Relaxed point defects in Te5Sn2Ca2Li2 (P-3m1)

Each is one defect in a periodic cell, named by the atoms that it adds and removes. Nearby atoms may have rearranged, and its site needn't be the most stable one. Unless it was free, the lattice is the bulk crystal's, which may come from another functional.

One interstitial H atom (Ca14HLi14Sn14Te35, charge +1), relaxed in r2SCAN:
78
Lattice="9.0661 7.8514 0 -2.2665 11.7772 0 0 0 18.5651" pbc="T T T"
Te 4.531 7.83 0.021
Te -0.002 7.851 -0.001
Te 4.523 15.722 0.024
H 8.029 7.273 0.897
Sn 2.215 6.596 1.787
Sn 0.052 10.466 1.842
Sn 2.263 14.32 1.79
Sn 6.784 14.418 1.844
Sn 0.055 2.674 1.859
Sn 4.582 10.484 1.856
Sn 6.526 6.368 2.023
Te -0.004 5.223 3.697
Te 6.788 9.132 3.685
Te 2.263 9.156 3.69
Te 0.006 13.087 3.695
Te 4.54 13.073 3.688
Te 6.776 17.01 3.677
Te 4.501 5.21 3.752
Ca 2.221 3.893 5.601
Ca -0.01 7.845 5.554
Ca 4.531 7.862 5.581
Ca 2.268 11.772 5.564
Ca 6.793 11.751 5.558
Ca 4.547 15.681 5.581
Ca 6.793 19.617 5.554
Te -0.019 2.595 7.405
Te 2.257 6.531 7.387
Te 6.796 6.534 7.392
Te -0.004 10.46 7.38
Te 4.524 10.467 7.402
Te 2.259 14.389 7.392
Te 6.802 14.378 7.393
Li 2.26 9.152 8.348
Li 6.801 17.005 8.345
Li -0.006 5.224 8.358
Li 4.529 5.23 8.351
Li 6.783 9.146 8.367
Li -0.006 13.073 8.359
Li 4.53 13.084 8.359
Li -0.014 2.617 10.224
Li 2.257 6.544 10.204
Li 6.791 6.548 10.209
Li -0.001 10.474 10.202
Li 4.528 10.476 10.217
Li 2.254 14.398 10.213
Li 6.793 14.399 10.208
Te -0.012 5.243 11.172
Te 4.522 5.239 11.175
Te 2.263 9.161 11.167
Te 6.789 9.16 11.186
Te -0.01 13.088 11.179
Te 4.523 13.097 11.176
Te 6.799 17.024 11.164
Ca 2.244 3.942 12.989
Ca -0.003 7.863 13
Ca 4.518 7.858 13.003
Ca 9.06 7.856 13.009
Ca 2.257 11.769 12.989
Ca 6.789 11.785 13
Ca 4.551 15.725 12.972
Te 2.262 14.405 14.839
Te -0.01 2.622 14.873
Te 6.783 6.54 14.871
Te 2.252 6.551 14.878
Te -0.006 10.466 14.878
Te 4.52 10.481 14.876
Te 6.786 14.402 14.867
Sn 0.222 13.22 16.604
Sn 0.012 5.222 16.731
Sn 2.241 9.12 16.723
Sn 6.798 9.205 16.69
Sn 6.799 16.994 16.67
Sn 4.563 5.306 16.775
Sn 4.599 13.047 16.762
Te -2.09 11.886 18.412
Te 2.271 3.925 18.554
Te 2.276 11.785 18.558
Te 6.798 11.778 18.561

One interstitial H atom (Ca14HLi14Sn14Te35, charge -1), loosely relaxed in r2SCAN:
78
Lattice="9.0661 7.8514 0 -2.2665 11.7772 0 0 0 18.5651" pbc="T T T"
Te 2.258 3.951 0.012
Te 4.562 15.695 0.002
Sn -0.032 2.634 1.764
Sn 2.257 6.589 1.766
Sn 6.832 6.584 1.753
Sn -0.011 10.444 1.762
Sn 4.549 10.432 1.773
Sn 6.851 14.414 1.768
Sn 2.27 14.396 2.582
Te 4.557 5.515 3.649
Te 0.104 5.21 3.699
Te 6.802 9.146 3.693
Te 2.256 9.252 3.705
Te 4.788 12.948 3.656
Te -0.243 12.952 3.669
Te 6.753 16.955 3.698
H 2.28 14.401 4.543
Ca 2.432 3.845 5.479
Ca 0.011 7.849 5.515
Ca 2.278 11.948 5.475
Ca 4.399 15.603 5.469
Ca 4.509 7.952 5.589
Ca 6.913 11.744 5.58
Ca 6.729 19.545 5.587
Te 0.056 2.587 7.391
Te 2.273 6.524 7.367
Te 6.757 6.508 7.39
Te 0.021 10.471 7.361
Te 4.538 10.518 7.391
Te 6.798 14.4 7.359
Te 2.276 14.388 7.536
Li 0.006 5.226 8.318
Li 2.275 9.161 8.318
Li 6.806 9.156 8.341
Li 6.8 17.01 8.316
Li 4.512 5.244 8.379
Li 0.009 13.052 8.378
Li 4.569 13.099 8.377
Li 0.002 2.619 10.207
Li 2.257 6.547 10.193
Li 6.79 6.543 10.206
Li -0.004 10.465 10.19
Li 4.529 10.478 10.207
Li 6.8 14.403 10.189
Li 2.263 14.395 10.298
Te -0.007 5.242 11.149
Te 2.262 9.161 11.148
Te 6.795 17.017 11.149
Te 4.524 5.245 11.183
Te 6.794 9.165 11.164
Te -0.012 13.08 11.182
Te 4.541 13.088 11.181
Ca 2.252 3.937 13.015
Ca 9.06 7.845 13.022
Ca -0.008 7.859 13.027
Ca 4.512 7.853 13.022
Ca 2.256 11.771 13.019
Ca 6.8 11.793 13.023
Ca 4.537 15.711 13.018
Te -0.006 2.616 14.841
Te 2.262 6.517 14.839
Te 6.784 6.546 14.846
Te 0.009 10.491 14.837
Te 4.535 10.474 14.839
Te 2.263 14.397 14.848
Te 6.767 14.407 14.843
Sn 6.798 9.162 16.707
Sn 0.093 5.195 16.772
Sn 4.508 5.203 16.767
Sn 2.248 9.265 16.762
Sn 0.033 13.073 16.766
Sn 4.529 13.116 16.778
Sn 6.708 16.941 16.772
Te 0.016 0.027 18.515
Te 4.548 7.837 18.513
Te 0.01 7.861 18.508
Te 6.781 11.769 18.519
Te 2.255 11.752 18.562

One interstitial H atom (Ca14HLi14Sn14Te35, atomic moments summing to 0.6 μB), loosely relaxed in r2SCAN:
78
Lattice="9.0661 7.8514 0 -2.2665 11.7772 0 0 0 18.5651" pbc="T T T"
Te 4.541 7.834 0.031
Te 4.524 15.725 0.021
H 7.922 7.186 0.93
Sn 0.031 2.636 1.79
Sn 2.257 6.543 1.823
Sn 0.027 10.498 1.798
Sn 4.562 10.465 1.813
Sn 2.255 14.398 1.827
Sn 6.795 14.402 1.83
Sn 6.566 6.402 1.98
Te -0.034 5.225 3.706
Te 6.793 9.116 3.688
Te 2.271 9.158 3.696
Te -0.011 13.057 3.7
Te 4.541 13.08 3.703
Te 6.767 17.018 3.681
Te 4.343 5.119 3.844
Ca -0.015 7.846 5.547
Ca 2.159 3.859 5.641
Ca 4.509 7.826 5.563
Ca 6.781 11.746 5.557
Ca 2.264 11.769 5.56
Ca 4.505 15.684 5.567
Ca 6.784 19.611 5.555
Te -0.054 2.579 7.43
Te 2.231 6.534 7.406
Te 6.783 6.527 7.386
Te -0.01 10.46 7.383
Te 4.515 10.45 7.394
Te 2.246 14.369 7.416
Te 6.787 14.383 7.385
Li 4.511 5.224 8.339
Li 2.252 9.15 8.349
Li 6.795 17.003 8.334
Li -0.024 5.222 8.361
Li 6.761 9.133 8.366
Li -0.017 13.069 8.364
Li 4.527 13.074 8.351
Li -0.011 2.618 10.236
Li 6.798 6.548 10.204
Li 2.261 6.554 10.21
Li 0.012 10.482 10.204
Li 4.536 10.479 10.211
Li 2.27 14.399 10.222
Li 6.806 14.403 10.202
Te 6.818 17.032 11.146
Te 0.002 5.242 11.172
Te 4.534 5.249 11.158
Te 2.275 9.175 11.165
Te 6.795 9.164 11.179
Te 0.003 13.096 11.179
Te 4.547 13.098 11.164
Ca 0.005 0.008 13.002
Ca 2.278 3.948 12.994
Ca 0.01 7.866 12.992
Ca 4.531 7.863 13.006
Ca 2.284 11.793 12.997
Ca 6.799 11.795 13.004
Ca 4.579 15.743 12.966
Te 0.003 2.631 14.848
Te 2.36 14.461 14.786
Te 2.266 6.555 14.859
Te 6.807 6.565 14.862
Te 0.016 10.472 14.856
Te 4.534 10.483 14.875
Te 6.818 14.422 14.858
Sn 0.009 5.251 16.742
Sn 6.839 9.185 16.728
Sn 4.558 13.106 16.749
Sn 0.128 13.154 16.677
Sn 6.833 17.031 16.73
Sn 4.57 5.249 16.753
Sn 2.277 9.146 16.768
Te -1.993 11.939 18.355
Te 2.288 3.945 18.555
Te -0.002 7.85 18.563
Te 2.3 11.789 18.551
Te 6.806 11.782 18.559
